Relaxed structures from a DFT study of Ru substituting for Al at the coincidence interface of RuAl(110) with Ti-terminated TiN(111)

They can include metastable forms and reference structures, such as a clean host or a free molecule. Learned potentials proposed many of the starting structures, and made any amorphous part.

A periodic cell (Al77N63Ru79Ti84), relaxed in r2SCAN with the first 68 atoms held:
303
Lattice="-2.9827 8.4365 0 -17.8964 -4.2182 0 0.049 0.2962 22.4024" pbc="T T T"
N -12.57 -0.913 18.349
N -15.535 -0.338 18.343
N -14.607 4.693 18.337
N -14.542 -3.151 18.364
N -17.485 -2.55 18.403
N -9.612 -1.518 18.416
N -18.515 0.248 18.357
N -7.617 0.705 18.439
N -10.617 1.309 18.4
N -13.598 1.882 18.378
N -16.556 2.457 18.387
N -19.497 3.048 18.406
N -8.658 3.514 18.415
N -11.647 4.104 18.364
N -3.623 5.074 18.389
N -6.622 5.694 18.447
N -4.571 7.875 18.431
N -4.587 0.071 18.464
N -2.596 2.283 18.455
N -5.631 2.909 18.454
N -9.627 6.313 18.472
Ti -12.896 -2.577 19.523
Ti -15.791 -1.997 19.533
Ti -11.995 2.434 19.497
Ti -0.883 2.808 19.515
Ti -14.958 3.036 19.514
Ti -12.997 5.222 19.54
Ti -4.922 6.165 19.546
Ti -7.98 -0.923 19.558
Ti -10.929 -0.317 19.562
Ti -13.887 0.222 19.587
Ti -2.849 0.608 19.623
Ti -16.855 0.752 19.596
Ti -5.904 1.201 19.615
Ti -8.972 1.828 19.593
Ti -3.946 3.429 19.582
Ti -17.883 3.623 19.553
Ti -7.011 4.033 19.61
Ti -10.038 4.619 19.611
Ti -1.94 5.539 19.564
Ti -7.95 6.827 19.589
Ti -2.895 8.449 19.572
Ru -15.34 4.634 21.64
Ru -18.453 4.808 21.649
Ru -12.335 0.42 21.672
Ru -9.36 0.365 21.673
Ru -15.378 0.53 21.69
Ru -18.414 0.641 21.697
Ru -0.652 0.641 21.748
Ru -12.19 4.625 21.726
Ru -3.452 4.836 21.716
Ru -6.486 0.363 21.788
Ru -9.165 4.659 21.817
Ru -6.302 4.822 21.774
Al -10.859 -1.746 21.929
Al -13.932 -1.593 21.899
Al -17.003 -1.483 21.92
Ru -3.638 0.549 21.852
Al -13.752 2.548 21.922
Al -10.732 2.527 21.921
Al -16.845 2.63 21.941
Al -7.798 2.546 21.99
Al -4.996 2.647 22.024
Al -2.088 2.718 21.974
Al -19.919 2.755 21.967
Al -10.791 6.669 22.092
Al -4.99 6.977 22.1
Al -7.888 6.814 22.215
Al -16.954 -3.949 1.533
Ru -15.448 -1.877 1.526
Ru -12.425 -1.933 1.517
Al -16.936 0.249 1.511
Al -13.909 0.191 1.5
Al -10.909 0.157 1.51
Ru -15.398 2.312 1.543
Al -16.918 4.436 1.497
Al -13.889 4.382 1.509
Al -2.032 4.487 1.544
Ru -9.424 -1.96 1.592
Ru -18.45 -1.839 1.577
Al -7.955 0.177 1.599
Al -2.048 0.27 1.621
Ru -12.385 2.27 1.556
Ru -9.414 2.279 1.599
Ru -6.463 2.314 1.645
Ru -18.426 2.367 1.56
Ru -3.512 2.357 1.632
Al -10.884 4.365 1.598
Al -4.967 4.455 1.621
Ru -3.509 6.601 1.638
Al -5.017 0.22 1.677
Al -7.903 4.406 1.663
Ru -9.44 6.495 1.735
Ru -6.461 6.568 1.74
Al -16.942 -1.885 3.647
Al -13.926 -1.9 3.625
Al -10.915 -1.912 3.647
Ru -18.424 0.233 3.645
Ru -15.427 0.204 3.617
Ru -12.417 0.186 3.626
Ru -15.411 4.435 3.631
Ru -18.411 4.452 3.641
Ru -9.438 0.201 3.67
Ru -6.477 0.207 3.746
Ru -0.515 0.231 3.689
Al -19.894 2.342 3.721
Al -16.914 2.328 3.66
Al -13.922 2.311 3.658
Al -10.926 2.306 3.704
Al -2.009 2.335 3.739
Ru -12.424 4.405 3.663
Ru -9.442 4.417 3.734
Ru -3.488 4.448 3.709
Ru -3.494 0.226 3.753
Al -7.952 2.318 3.76
Al -4.98 2.328 3.779
Ru -6.456 4.435 3.751
Al -10.957 6.526 3.779
Al -7.958 6.541 3.838
Al -4.966 6.552 3.808
Al -16.93 0.207 5.699
Al -13.931 0.217 5.678
Al -10.922 0.232 5.725
Al -16.916 4.417 5.733
Al -13.919 4.423 5.741
Ru -18.382 -1.917 5.811
Ru -15.408 -1.909 5.756
Ru -12.421 -1.897 5.758
Ru -9.48 -1.88 5.832
Al -7.97 0.225 5.83
Al -1.98 0.208 5.836
Ru -18.407 2.31 5.808
Ru -15.432 2.322 5.777
Ru -12.437 2.328 5.783
Ru -9.452 2.348 5.844
Al -19.886 4.415 5.769
Al -10.965 4.448 5.809
Al -1.993 4.412 5.792
Al -4.98 0.218 5.868
Ru -6.474 2.332 5.893
Ru -3.482 2.311 5.878
Al -7.968 4.445 5.852
Al -4.97 4.427 5.852
Ru -6.462 6.543 5.906
Ru -3.472 6.524 5.865
Ru -9.469 6.556 5.896
Ru -13.86 -1.885 7.815
Ru -15.44 0.195 7.768
Ru -12.428 0.269 7.78
Al -13.969 2.328 7.848
Al -16.857 -1.952 7.887
Al -10.947 -1.856 7.92
Ru -18.373 0.15 7.874
Ru -0.45 0.152 7.927
Ru -9.486 0.285 7.908
Al -16.937 2.31 7.899
Al -10.983 2.418 7.918
Ru -18.378 4.4 7.883
Ru -15.416 4.43 7.864
Ru -12.489 4.474 7.916
Ru -3.454 0.194 7.979
Ru -6.484 0.253 7.985
Al -19.868 2.251 7.97
Al -4.971 2.314 8.024
Al -1.948 2.265 7.976
Al -7.998 2.375 8.007
Ru -6.488 4.445 7.969
Ru -3.464 4.384 7.953
Ru -9.5 4.49 7.956
Al -4.95 6.506 8.006
Al -10.983 6.6 7.999
Al -7.977 6.571 8.019
Al -13.952 0.218 9.691
Al -16.861 0.09 9.817
Al -11.029 0.398 9.838
Al -19.758 4.328 9.946
Al -1.92 4.292 9.946
Al -16.841 4.43 9.889
Al -14.034 4.497 9.937
Al -1.848 0.099 9.993
Al -4.924 0.205 10.015
Al -8.002 0.358 9.982
Al -4.997 4.418 9.973
Al -11.107 4.527 9.989
Al -8.08 4.508 9.991
Ru -15.251 -1.926 10.081
Ru -12.348 -1.741 10.147
Ru -15.531 2.236 10.131
Ru -12.666 2.383 10.091
Ru -18.197 -2.024 10.165
Ru -9.504 -1.752 10.241
Ru -18.392 2.218 10.2
Ru -9.638 2.438 10.193
Ru -3.426 6.404 10.22
Ru -6.459 6.521 10.224
Ru -9.505 6.632 10.241
Ru -3.385 2.24 10.267
Ru -6.499 2.413 10.272
Ti -12.944 -2.589 12.307
Ti -15.996 -1.996 12.325
Ti -13.882 0.218 12.317
Ti -11.799 2.434 12.306
Ti -1.044 2.822 12.342
Ti -14.821 3.016 12.302
Ti -17.891 3.622 12.33
Ti -12.866 5.227 12.325
Ti -2 5.731 12.35
Ti -4.983 6.302 12.32
Ti -7.951 6.832 12.326
Ti -7.924 -1.065 12.353
Ti -10.874 -0.457 12.367
Ti -3.064 0.613 12.381
Ti -16.913 0.885 12.367
Ti -5.957 1.195 12.391
Ti -8.839 1.831 12.378
Ti -3.953 3.43 12.361
Ti -6.879 4.018 12.4
Ti -9.842 4.62 12.416
Ti -3.058 8.463 12.404
N -12.21 0.739 13.444
N -11.235 -2.088 13.481
N -14.262 -1.454 13.457
N -17.268 -0.822 13.485
N -9.24 0.134 13.501
N -1.37 1.167 13.513
N -15.212 1.356 13.466
N -4.312 1.768 13.55
N -18.213 1.977 13.525
N -13.177 3.538 13.498
N -2.34 4.006 13.509
N -16.203 4.138 13.462
N -5.281 4.596 13.527
N -19.241 4.763 13.466
N -8.239 5.172 13.536
N -11.219 5.745 13.514
N -6.283 -0.47 13.565
N -7.229 2.362 13.577
N -10.19 2.95 13.55
N -3.322 6.804 13.559
N -6.303 7.391 13.572
Ti -14.585 -3.142 14.647
Ti -17.564 -2.523 14.693
Ti -9.572 -1.547 14.703
Ti -12.573 -0.933 14.677
Ti -15.572 -0.323 14.672
Ti -18.567 0.296 14.701
Ti -7.613 0.676 14.744
Ti -10.567 1.275 14.694
Ti -13.541 1.858 14.653
Ti -2.644 2.295 14.721
Ti -16.532 2.487 14.676
Ti -19.524 3.112 14.709
Ti -11.564 4.092 14.724
Ti -14.566 4.695 14.675
Ti -3.641 5.132 14.717
Ti -6.616 5.709 14.725
Ti -9.576 6.295 14.732
Ti -4.632 7.929 14.748
Ti -4.642 0.083 14.77
Ti -5.607 2.892 14.759
Ti -8.572 3.497 14.765
N -12.905 -2.608 15.909
N -15.883 -2.006 15.924
N -10.92 -0.392 15.936
N -13.901 0.206 15.91
N -16.88 0.805 15.928
N -11.912 2.413 15.934
N -14.893 3.01 15.915
N -17.873 3.622 15.932
N -12.908 5.233 15.937
N -7.933 -0.991 15.981
N -2.971 0.622 15.993
N -5.948 1.224 16.007
N -8.927 1.82 15.979
N -0.977 2.821 15.956
N -3.964 3.429 15.983
N -6.943 4.042 15.999
N -9.925 4.641 15.981
N -1.971 5.634 15.958
N -4.957 6.248 15.988
N -7.935 6.848 16.005
N -2.964 8.449 15.961
Ti -14.213 -1.466 17.144
Ti -13.265 3.557 17.149
Ti -11.24 -2.058 17.172
Ti -17.205 -0.876 17.169
Ti -6.281 -0.45 17.241
Ti -9.281 0.164 17.215
Ti -12.26 0.758 17.183
Ti -1.291 1.14 17.228
Ti -15.221 1.344 17.19
Ti -18.197 1.921 17.197
Ti -7.27 2.356 17.241
Ti -10.272 2.962 17.19
Ti -2.313 3.941 17.207
Ti -16.231 4.161 17.156
Ti -5.304 4.564 17.237
Ti -19.194 4.758 17.195
Ti -11.267 5.78 17.224
Ti -3.27 6.754 17.214
Ti -6.265 7.377 17.246
Ti -4.268 1.753 17.272
Ti -8.296 5.193 17.258

A periodic cell (Al77N63Ru79Ti84), relaxed in r2SCAN with the first 68 atoms held:
303
Lattice="-2.9827 8.4365 0 -17.8964 -4.2182 0 0.049 0.2962 22.4024" pbc="T T T"
N -12.57 -0.913 18.349
N -15.535 -0.338 18.343
N -14.607 4.693 18.337
N -14.542 -3.151 18.364
N -17.485 -2.55 18.403
N -9.612 -1.518 18.416
N -18.515 0.248 18.357
N -7.617 0.705 18.439
N -10.617 1.309 18.4
N -13.598 1.882 18.378
N -16.556 2.457 18.387
N -19.497 3.048 18.406
N -8.658 3.514 18.415
N -11.647 4.104 18.364
N -3.623 5.074 18.389
N -6.622 5.694 18.447
N -4.571 7.875 18.431
N -4.587 0.071 18.464
N -2.596 2.283 18.455
N -5.631 2.909 18.454
N -9.627 6.313 18.472
Ti -12.896 -2.577 19.523
Ti -15.791 -1.997 19.533
Ti -11.995 2.434 19.497
Ti -0.883 2.808 19.515
Ti -14.958 3.036 19.514
Ti -12.997 5.222 19.54
Ti -4.922 6.165 19.546
Ti -7.98 -0.923 19.558
Ti -10.929 -0.317 19.562
Ti -13.887 0.222 19.587
Ti -2.849 0.608 19.623
Ti -16.855 0.752 19.596
Ti -5.904 1.201 19.615
Ti -8.972 1.828 19.593
Ti -3.946 3.429 19.582
Ti -17.883 3.623 19.553
Ti -7.011 4.033 19.61
Ti -10.038 4.619 19.611
Ti -1.94 5.539 19.564
Ti -7.95 6.827 19.589
Ti -2.895 8.449 19.572
Ru -15.34 4.634 21.64
Ru -18.453 4.808 21.649
Ru -12.335 0.42 21.672
Ru -9.36 0.365 21.673
Ru -15.378 0.53 21.69
Ru -18.414 0.641 21.697
Ru -0.652 0.641 21.748
Ru -12.19 4.625 21.726
Ru -3.452 4.836 21.716
Ru -6.486 0.363 21.788
Ru -9.165 4.659 21.817
Ru -6.302 4.822 21.774
Al -10.859 -1.746 21.929
Al -13.932 -1.593 21.899
Al -17.003 -1.483 21.92
Ru -3.638 0.549 21.852
Al -13.752 2.548 21.922
Al -10.732 2.527 21.921
Al -16.845 2.63 21.941
Al -7.798 2.546 21.99
Al -4.996 2.647 22.024
Al -2.088 2.718 21.974
Al -19.919 2.755 21.967
Al -10.791 6.669 22.092
Al -4.99 6.977 22.1
Al -7.888 6.814 22.215
Al -16.951 -3.944 1.532
Ru -15.444 -1.872 1.533
Ru -12.42 -1.927 1.526
Al -13.904 0.194 1.494
Al -10.905 0.164 1.512
Al -16.932 0.253 1.506
Ru -15.394 2.315 1.543
Al -16.912 4.443 1.489
Al -13.885 4.388 1.507
Al -2.028 4.492 1.542
Ru -9.428 -1.952 1.602
Ru -18.441 -1.833 1.586
Al -7.958 0.182 1.604
Al -2.044 0.277 1.623
Ru -12.383 2.28 1.557
Ru -9.415 2.288 1.602
Ru -6.463 2.322 1.646
Ru -18.422 2.371 1.56
Ru -3.51 2.364 1.632
Al -10.885 4.375 1.603
Al -4.965 4.461 1.621
Ru -3.506 6.609 1.638
Al -5.016 0.228 1.677
Al -7.904 4.414 1.667
Ru -9.44 6.504 1.734
Ru -6.46 6.576 1.74
Al -13.917 -1.887 3.645
Ru -18.413 0.239 3.645
Ru -15.416 0.225 3.606
Ru -12.413 0.212 3.618
Ru -15.408 4.437 3.623
Ru -18.398 4.454 3.633
Al -16.914 -1.874 3.677
Al -10.932 -1.898 3.687
Ru -9.441 0.212 3.68
Ru -6.475 0.223 3.748
Ru -0.505 0.247 3.692
Al -16.911 2.339 3.66
Al -13.909 2.325 3.666
Al -10.922 2.324 3.716
Al -2.004 2.347 3.74
Al -19.888 2.352 3.721
Ru -12.426 4.424 3.672
Ru -9.439 4.428 3.739
Ru -3.481 4.462 3.707
Ru -3.491 0.24 3.754
Al -7.953 2.331 3.767
Al -4.976 2.343 3.778
Ru -6.451 4.451 3.751
Al -10.952 6.542 3.781
Al -7.956 6.555 3.837
Al -4.959 6.568 3.807
Al -16.909 0.218 5.707
Al -13.923 0.23 5.678
Al -10.921 0.248 5.749
Al -16.896 4.446 5.734
Ru -18.385 -1.899 5.818
Ru -15.404 -1.893 5.757
Ru -12.418 -1.86 5.772
Ru -9.452 -1.846 5.847
Al -1.975 0.223 5.834
Al -7.961 0.253 5.835
Ru -18.39 2.322 5.803
Ru -15.425 2.338 5.763
Ru -12.435 2.346 5.801
Al -19.87 4.436 5.77
Al -4.958 4.448 5.847
Al -1.983 4.432 5.789
Al -13.923 4.456 5.755
Al -10.961 4.468 5.809
Al -4.978 0.239 5.872
Ru -3.475 2.33 5.878
Ru -9.451 2.357 5.868
Ru -6.464 2.354 5.893
Al -7.964 4.462 5.851
Ru -3.458 6.545 5.866
Ru -9.462 6.578 5.899
Ru -6.456 6.563 5.904
Al -13.882 -1.883 7.825
Ru -15.399 0.206 7.779
Ru -12.4 0.279 7.821
Al -13.977 2.37 7.841
Al -16.842 -1.929 7.888
Al -10.936 -1.842 7.911
Ru -18.364 0.17 7.873
Ru -0.448 0.181 7.926
Al -16.909 2.315 7.89
Al -10.988 2.429 7.932
Ru -18.369 4.415 7.878
Ru -3.45 4.411 7.949
Ru -15.421 4.461 7.873
Ru -12.469 4.499 7.93
Ru -3.448 0.222 7.978
Ru -9.505 0.313 7.982
Ru -6.49 0.283 7.992
Al -19.846 2.287 7.968
Al -4.961 2.341 8.021
Al -1.938 2.29 7.977
Al -7.983 2.409 8.003
Ru -9.489 4.523 7.955
Ru -6.472 4.476 7.96
Al -4.937 6.535 8.004
Al -10.981 6.632 7.996
Al -7.969 6.605 8.015
Al -13.92 0.274 9.711
Al -16.827 0.099 9.809
Al -1.907 4.313 9.944
Al -19.739 4.352 9.944
Al -16.849 4.401 9.89
Al -14.056 4.556 9.934
Al -1.835 0.127 9.995
Al -4.914 0.235 10.011
Al -7.994 0.4 10.02
Al -4.981 4.449 9.969
Al -11.091 4.581 9.989
Al -8.047 4.579 9.975
Ru -15.188 -1.911 10.067
Ru -12.378 -1.736 10.094
Ru -11.045 0.446 10.072
Ru -15.508 2.247 10.136
Ru -12.664 2.46 10.082
Ru -18.182 -1.998 10.163
Ru -9.495 -1.72 10.211
Ru -18.373 2.229 10.197
Ru -9.601 2.542 10.174
Ru -3.412 6.43 10.219
Ru -6.445 6.556 10.221
Ru -9.503 6.677 10.235
Ru -3.373 2.262 10.264
Ru -6.483 2.452 10.267
Ti -12.94 -2.597 12.292
Ti -16.004 -1.989 12.289
Ti -10.886 -0.455 12.315
Ti -13.895 0.221 12.335
Ti -11.784 2.406 12.29
Ti -1.049 2.822 12.342
Ti -14.819 3.022 12.305
Ti -17.895 3.624 12.334
Ti -12.868 5.219 12.322
Ti -4.983 6.305 12.322
Ti -7.95 6.832 12.323
Ti -7.921 -1.075 12.356
Ti -3.067 0.614 12.381
Ti -16.917 0.885 12.366
Ti -5.968 1.187 12.382
Ti -8.849 1.804 12.381
Ti -3.959 3.428 12.359
Ti -6.884 4.012 12.389
Ti -9.841 4.607 12.41
Ti -2.003 5.734 12.352
Ti -3.057 8.465 12.402
N -11.243 -2.107 13.479
N -14.264 -1.461 13.451
N -17.268 -0.823 13.485
N -9.247 0.116 13.507
N -12.214 0.727 13.458
N -1.372 1.167 13.511
N -15.216 1.357 13.468
N -4.319 1.766 13.545
N -18.215 1.978 13.524
N -10.195 2.937 13.539
N -13.176 3.532 13.495
N -2.344 4.006 13.507
N -16.206 4.14 13.458
N -5.286 4.595 13.522
N -19.242 4.771 13.46
N -8.241 5.166 13.529
N -11.223 5.735 13.51
N -6.289 -0.475 13.564
N -7.238 2.354 13.564
N -3.324 6.805 13.559
N -6.305 7.39 13.571
Ti -14.59 -3.135 14.641
Ti -17.566 -2.524 14.686
Ti -9.579 -1.557 14.695
Ti -12.574 -0.949 14.671
Ti -15.572 -0.326 14.669
Ti -18.571 0.298 14.7
Ti -7.615 0.672 14.744
Ti -10.574 1.261 14.687
Ti -13.546 1.861 14.66
Ti -2.647 2.295 14.72
Ti -16.534 2.483 14.675
Ti -19.526 3.113 14.708
Ti -11.564 4.082 14.718
Ti -14.571 4.687 14.677
Ti -3.644 5.131 14.716
Ti -6.619 5.706 14.722
Ti -9.581 6.287 14.729
Ti -4.634 7.93 14.747
Ti -4.644 0.081 14.767
Ti -5.614 2.89 14.751
Ti -8.577 3.488 14.758
N -12.906 -2.611 15.907
N -15.884 -2.007 15.922
N -10.922 -0.398 15.934
N -13.901 0.202 15.908
N -16.882 0.804 15.927
N -11.912 2.409 15.933
N -14.894 3.007 15.917
N -17.875 3.622 15.931
N -12.911 5.23 15.935
N -7.935 -0.995 15.978
N -2.974 0.622 15.991
N -5.952 1.223 16.004
N -8.93 1.816 15.977
N -0.979 2.821 15.954
N -3.968 3.428 15.98
N -6.946 4.039 15.996
N -9.926 4.636 15.979
N -1.973 5.635 15.957
N -4.96 6.247 15.986
N -7.938 6.846 16.003
N -2.966 8.45 15.96
Ti -14.215 -1.468 17.145
Ti -11.241 -2.059 17.172
Ti -17.207 -0.877 17.166
Ti -6.283 -0.453 17.239
Ti -9.281 0.162 17.212
Ti -12.261 0.757 17.181
Ti -1.293 1.14 17.227
Ti -15.222 1.345 17.19
Ti -18.198 1.92 17.199
Ti -7.27 2.355 17.241
Ti -10.272 2.961 17.19
Ti -13.265 3.555 17.15
Ti -2.314 3.94 17.208
Ti -16.231 4.16 17.154
Ti -5.304 4.564 17.236
Ti -19.195 4.757 17.194
Ti -11.268 5.778 17.223
Ti -3.27 6.754 17.212
Ti -6.266 7.376 17.246
Ti -4.27 1.753 17.269
Ti -8.296 5.191 17.256

A periodic cell (Al77N63Ru79Ti84, net moment 1.8 μB), relaxed in r2SCAN with the first 68 atoms held:
303
Lattice="-2.9827 8.4365 0 -17.8964 -4.2182 0 0.049 0.2962 22.4024" pbc="T T T"
N -12.57 -0.913 18.349
N -15.535 -0.338 18.343
N -14.607 4.693 18.337
N -14.542 -3.151 18.364
N -17.485 -2.55 18.403
N -9.612 -1.518 18.416
N -18.515 0.248 18.357
N -7.617 0.705 18.439
N -10.617 1.309 18.4
N -13.598 1.882 18.378
N -16.556 2.457 18.387
N -19.497 3.048 18.406
N -8.658 3.514 18.415
N -11.647 4.104 18.364
N -3.623 5.074 18.389
N -6.622 5.694 18.447
N -4.571 7.875 18.431
N -4.587 0.071 18.464
N -2.596 2.283 18.455
N -5.631 2.909 18.454
N -9.627 6.313 18.472
Ti -12.896 -2.577 19.523
Ti -15.791 -1.997 19.533
Ti -11.995 2.434 19.497
Ti -0.883 2.808 19.515
Ti -14.958 3.036 19.514
Ti -12.997 5.222 19.54
Ti -4.922 6.165 19.546
Ti -7.98 -0.923 19.558
Ti -10.929 -0.317 19.562
Ti -13.887 0.222 19.587
Ti -2.849 0.608 19.623
Ti -16.855 0.752 19.596
Ti -5.904 1.201 19.615
Ti -8.972 1.828 19.593
Ti -3.946 3.429 19.582
Ti -17.883 3.623 19.553
Ti -7.011 4.033 19.61
Ti -10.038 4.619 19.611
Ti -1.94 5.539 19.564
Ti -7.95 6.827 19.589
Ti -2.895 8.449 19.572
Ru -15.34 4.634 21.64
Ru -18.453 4.808 21.649
Ru -12.335 0.42 21.672
Ru -9.36 0.365 21.673
Ru -15.378 0.53 21.69
Ru -18.414 0.641 21.697
Ru -0.652 0.641 21.748
Ru -12.19 4.625 21.726
Ru -3.452 4.836 21.716
Ru -6.486 0.363 21.788
Ru -9.165 4.659 21.817
Ru -6.302 4.822 21.774
Al -10.859 -1.746 21.929
Al -13.932 -1.593 21.899
Al -17.003 -1.483 21.92
Ru -3.638 0.549 21.852
Al -13.752 2.548 21.922
Al -10.732 2.527 21.921
Al -16.845 2.63 21.941
Al -7.798 2.546 21.99
Al -4.996 2.647 22.024
Al -2.088 2.718 21.974
Al -19.919 2.755 21.967
Al -10.791 6.669 22.092
Al -4.99 6.977 22.1
Al -7.888 6.814 22.215
Al -16.952 -3.952 1.533
Ru -15.446 -1.88 1.533
Ru -12.422 -1.937 1.526
Al -16.935 0.245 1.505
Al -13.906 0.187 1.493
Al -10.905 0.156 1.511
Ru -15.398 2.307 1.539
Al -16.918 4.434 1.486
Al -13.888 4.379 1.502
Al -2.032 4.483 1.543
Ru -9.429 -1.963 1.603
Ru -18.444 -1.842 1.587
Al -7.957 0.174 1.605
Al -2.045 0.268 1.623
Ru -12.382 2.27 1.555
Ru -9.413 2.278 1.6
Ru -6.463 2.312 1.646
Ru -18.426 2.361 1.56
Ru -3.511 2.354 1.633
Al -10.883 4.365 1.598
Al -4.966 4.453 1.621
Ru -3.507 6.6 1.638
Al -5.018 0.218 1.679
Al -7.903 4.404 1.663
Ru -9.441 6.493 1.734
Ru -6.46 6.566 1.74
Al -13.922 -1.903 3.643
Ru -18.419 0.222 3.643
Ru -15.422 0.207 3.604
Ru -12.415 0.198 3.617
Ru -18.401 4.437 3.633
Ru -15.414 4.418 3.614
Al -16.918 -1.892 3.677
Al -10.935 -1.913 3.686
Ru -9.44 0.194 3.681
Ru -0.508 0.23 3.693
Al -19.892 2.335 3.723
Al -16.916 2.32 3.658
Al -13.917 2.306 3.655
Al -10.921 2.306 3.71
Al -2.009 2.33 3.741
Ru -12.428 4.406 3.661
Ru -9.439 4.413 3.733
Ru -3.487 4.445 3.71
Ru -6.477 0.202 3.752
Ru -3.492 0.224 3.754
Al -7.952 2.312 3.767
Al -4.98 2.324 3.781
Ru -6.454 4.433 3.751
Al -10.952 6.524 3.784
Al -7.957 6.538 3.838
Al -4.963 6.551 3.809
Al -16.921 0.192 5.7
Al -13.927 0.208 5.671
Al -10.923 0.221 5.741
Al -16.899 4.418 5.735
Al -13.94 4.43 5.737
Ru -18.39 -1.923 5.819
Ru -15.407 -1.918 5.758
Ru -12.427 -1.894 5.765
Ru -9.456 -1.895 5.846
Al -7.968 0.226 5.84
Al -1.979 0.201 5.833
Ru -18.395 2.298 5.803
Ru -15.431 2.309 5.758
Ru -12.446 2.338 5.778
Al -19.873 4.413 5.773
Al -10.955 4.437 5.801
Al -1.99 4.409 5.791
Al -4.978 0.211 5.869
Ru -9.452 2.348 5.859
Ru -6.468 2.326 5.899
Ru -3.48 2.307 5.88
Al -7.962 4.439 5.851
Al -4.97 4.424 5.855
Ru -9.461 6.541 5.907
Ru -6.459 6.538 5.907
Ru -3.464 6.521 5.868
Al -13.884 -1.924 7.835
Ru -15.426 0.169 7.767
Ru -12.455 0.243 7.776
Al -13.984 2.33 7.838
Al -16.855 -1.967 7.89
Al -10.949 -1.863 7.899
Ru -18.371 0.144 7.874
Ru -0.456 0.148 7.927
Ru -9.473 0.267 7.938
Al -16.909 2.29 7.893
Al -11.007 2.363 7.902
Ru -18.366 4.384 7.88
Ru -15.403 4.428 7.871
Ru -12.455 4.463 7.911
Ru -6.463 0.247 7.997
Ru -3.449 0.191 7.977
Al -19.849 2.26 7.97
Al -4.964 2.319 8.027
Al -1.945 2.262 7.978
Al -7.993 2.363 8.004
Ru -6.499 4.441 7.973
Ru -3.458 4.386 7.952
Ru -9.536 4.472 7.999
Al -4.95 6.499 8.006
Al -10.97 6.599 7.996
Al -7.972 6.559 8.019
Al -13.957 0.195 9.695
Al -16.839 0.058 9.819
Al -11.086 0.379 9.825
Al -19.745 4.317 9.941
Al -1.907 4.294 9.945
Al -16.826 4.384 9.891
Al -14.012 4.504 9.931
Al -1.849 0.092 9.997
Al -4.893 0.223 10.022
Al -7.96 0.37 9.992
Al -4.991 4.422 9.968
Al -8.095 4.501 10.008
Ru -15.211 -1.963 10.064
Ru -12.348 -1.774 10.123
Ru -15.512 2.209 10.143
Ru -12.669 2.377 10.074
Ru -18.2 -2.038 10.166
Ru -9.48 -1.699 10.202
Ru -18.371 2.204 10.195
Ru -9.654 2.391 10.165
Ru -11.123 4.542 10.153
Ru -3.419 6.402 10.218
Ru -6.462 6.518 10.223
Ru -9.504 6.654 10.232
Ru -3.376 2.251 10.262
Ru -6.499 2.427 10.278
Ti -12.951 -2.58 12.303
Ti -16.005 -1.989 12.293
Ti -7.924 -1.066 12.345
Ti -13.882 0.235 12.317
Ti -11.798 2.435 12.288
Ti -1.044 2.826 12.342
Ti -14.83 3.025 12.306
Ti -17.896 3.63 12.332
Ti -12.855 5.221 12.346
Ti -2.002 5.737 12.348
Ti -4.984 6.305 12.319
Ti -7.955 6.827 12.325
Ti -10.871 -0.461 12.356
Ti -3.063 0.615 12.383
Ti -16.916 0.894 12.366
Ti -5.96 1.194 12.389
Ti -8.833 1.828 12.364
Ti -3.954 3.433 12.361
Ti -6.888 4.025 12.408
Ti -9.874 4.616 12.389
Ti -3.06 8.467 12.4
N -14.269 -1.448 13.449
N -12.208 0.742 13.439
N -16.261 -3.662 13.461
N -11.239 -2.085 13.475
N -17.266 -0.816 13.483
N -9.243 0.138 13.495
N -1.37 1.171 13.512
N -15.214 1.363 13.466
N -4.313 1.77 13.548
N -18.215 1.983 13.525
N -10.191 2.951 13.541
N -13.173 3.544 13.489
N -2.339 4.009 13.507
N -16.208 4.149 13.458
N -5.284 4.599 13.525
N -8.238 5.178 13.541
N -11.222 5.745 13.523
N -6.285 -0.471 13.564
N -7.231 2.363 13.576
N -3.324 6.809 13.558
N -6.304 7.392 13.57
Ti -14.588 -3.133 14.643
Ti -17.564 -2.519 14.687
Ti -9.576 -1.538 14.709
Ti -12.571 -0.93 14.669
Ti -15.571 -0.319 14.666
Ti -18.569 0.303 14.7
Ti -7.615 0.677 14.741
Ti -10.573 1.273 14.689
Ti -13.539 1.867 14.653
Ti -2.644 2.298 14.72
Ti -16.534 2.493 14.676
Ti -19.525 3.116 14.707
Ti -11.564 4.093 14.732
Ti -14.568 4.702 14.676
Ti -3.639 5.134 14.716
Ti -6.611 5.715 14.728
Ti -9.576 6.295 14.733
Ti -4.631 7.934 14.748
Ti -4.641 0.086 14.768
Ti -5.607 2.894 14.758
Ti -8.572 3.499 14.762
N -12.907 -2.604 15.908
N -15.883 -2.002 15.921
N -10.921 -0.39 15.935
N -13.902 0.208 15.907
N -16.88 0.807 15.926
N -11.912 2.412 15.933
N -14.893 3.013 15.914
N -17.874 3.626 15.931
N -12.91 5.236 15.938
N -7.932 -0.99 15.979
N -2.972 0.624 15.993
N -5.949 1.225 16.006
N -8.929 1.822 15.974
N -0.977 2.824 15.954
N -3.964 3.431 15.982
N -6.946 4.043 15.998
N -9.923 4.642 15.98
N -1.97 5.638 15.957
N -4.958 6.249 15.987
N -7.935 6.849 16.005
N -2.964 8.452 15.96
Ti -14.215 -1.466 17.145
Ti -13.266 3.557 17.15
Ti -11.242 -2.057 17.172
Ti -17.205 -0.875 17.167
Ti -6.282 -0.45 17.24
Ti -9.28 0.165 17.211
Ti -12.261 0.759 17.181
Ti -1.291 1.141 17.228
Ti -15.222 1.346 17.188
Ti -18.197 1.922 17.198
Ti -7.27 2.356 17.241
Ti -10.272 2.963 17.187
Ti -2.312 3.941 17.207
Ti -16.231 4.162 17.155
Ti -5.304 4.564 17.238
Ti -19.194 4.759 17.193
Ti -11.269 5.78 17.223
Ti -3.271 6.755 17.212
Ti -6.265 7.378 17.247
Ti -4.267 1.754 17.271
Ti -8.296 5.192 17.256
